Relaxed surfaces of Sm2CO5 (C2/c)

Miller indices refer to the conventional cell with roughly a = 11.8 Å, b = 6.8 Å, c = 16.0 Å, beta = 104.4°. A slab's termination, or an adsorbate's site, needn't be the most stable one. Unless it was free, the lattice is the bulk crystal's, which may come from another functional.

A (001) slab (6 C, 30 O and 12 Sm atoms), relaxed in r2SCAN:
48
Lattice="6.8246 0 0 -3.4111 5.911 0 0 0 29.3155" pbc="T T F"
O 4.568 1.962 7.692
O 1.152 3.93 7.98
O -2.261 5.906 7.98
Sm 5.674 0.041 8.425
Sm 2.353 1.962 8.41
Sm -1.15 3.884 8.426
O 3.6 0.292 9.723
O -0.366 1.963 9.741
O 3.602 3.631 9.725
O 1.612 1.963 10.728
C 0.336 1.963 10.806
C 3.265 4.216 10.809
O -0.786 4.514 10.763
O 2.627 5.323 10.762
C -0.148 5.621 10.809
O 3.545 0.202 11.964
O -0.197 1.964 11.978
O 3.545 3.726 11.965
Sm 5.683 0.022 13.218
Sm 2.316 1.964 13.173
Sm -1.141 3.906 13.218
O 1.143 3.948 13.732
O -2.268 5.891 13.732
O 4.577 1.964 13.86
O 2.269 1.965 15.456
O -1.121 3.949 15.583
O 2.291 5.891 15.583
Sm 1.162 0.023 16.097
Sm 4.53 1.965 16.143
Sm 1.163 3.907 16.098
O 0.218 1.965 17.337
O 3.3 0.203 17.35
O 3.301 3.727 17.352
C -0.314 1.966 18.509
C 3.582 4.219 18.507
C 0.17 5.624 18.507
O 5.233 1.966 18.587
O 0.808 4.517 18.554
O -2.604 5.326 18.552
O 3.244 0.298 19.591
O 0.388 1.966 19.575
O 3.246 3.637 19.593
Sm 1.171 0.045 20.89
Sm 4.493 1.967 20.905
Sm 1.172 3.888 20.891
O -1.129 3.934 21.336
O 2.283 5.91 21.336
O 2.278 1.967 21.623
